Relaxed surfaces of Y2GaS (Cmcm)

Miller indices refer to the conventional cell with roughly a = 4.1 Å, b = 22.4 Å, c = 4.0 Å. A slab's termination, or an adsorbate's site, needn't be the most stable one. Unless it was free, the lattice is the bulk crystal's, which may come from another functional.

A (010) slab with S2Y2 beyond the crystal's formula (2 Ga, 4 S and 6 Y atoms), relaxed in r2SCAN+rVV10:
12
Lattice="3.9702 0 0 0 4.1094 0 0 0 29.1522" pbc="T T F"
S 2.978 2.055 7.636
Y 0.993 0 7.85
S 0.993 0 10.417
Y 2.978 2.055 10.529
Y 0.993 0 13.087
Ga 2.978 2.055 13.722
Ga 0.993 2.055 15.43
Y 2.978 0 16.066
Y 0.993 2.055 18.624
S 2.978 0 18.736
Y 2.978 0 21.302
S 0.993 2.055 21.516

A (010) slab (2 Ga, 2 S and 4 Y atoms), relaxed in r2SCAN+rVV10:
8
Lattice="3.9702 0 0 0 4.1094 0 0 0 23.7035" pbc="T T F"
S 0.993 0 7.564
Y 2.978 2.055 8.013
Y 0.993 0 10.353
Ga 2.978 2.055 10.987
Ga 0.993 2.055 12.717
Y 2.978 0 13.351
Y 0.993 2.055 15.691
S 2.978 0 16.139

A (010) slab with Ga2Y2 beyond the crystal's formula (4 Ga, 2 S and 6 Y atoms), relaxed in r2SCAN+rVV10:
12
Lattice="3.9702 0 0 0 4.1094 0 0 0 29.2064" pbc="T T F"
Y 0.993 0 7.651
Ga 2.978 2.055 8.332
Ga 0.993 2.055 9.985
Y 2.978 0 10.641
Y 0.993 2.055 13.148
S 2.978 0 13.341
S 0.993 2.055 15.866
Y 2.978 0 16.058
Y 0.993 2.055 18.565
Ga 2.978 0 19.221
Ga 0.993 0 20.875
Y 2.978 2.055 21.555
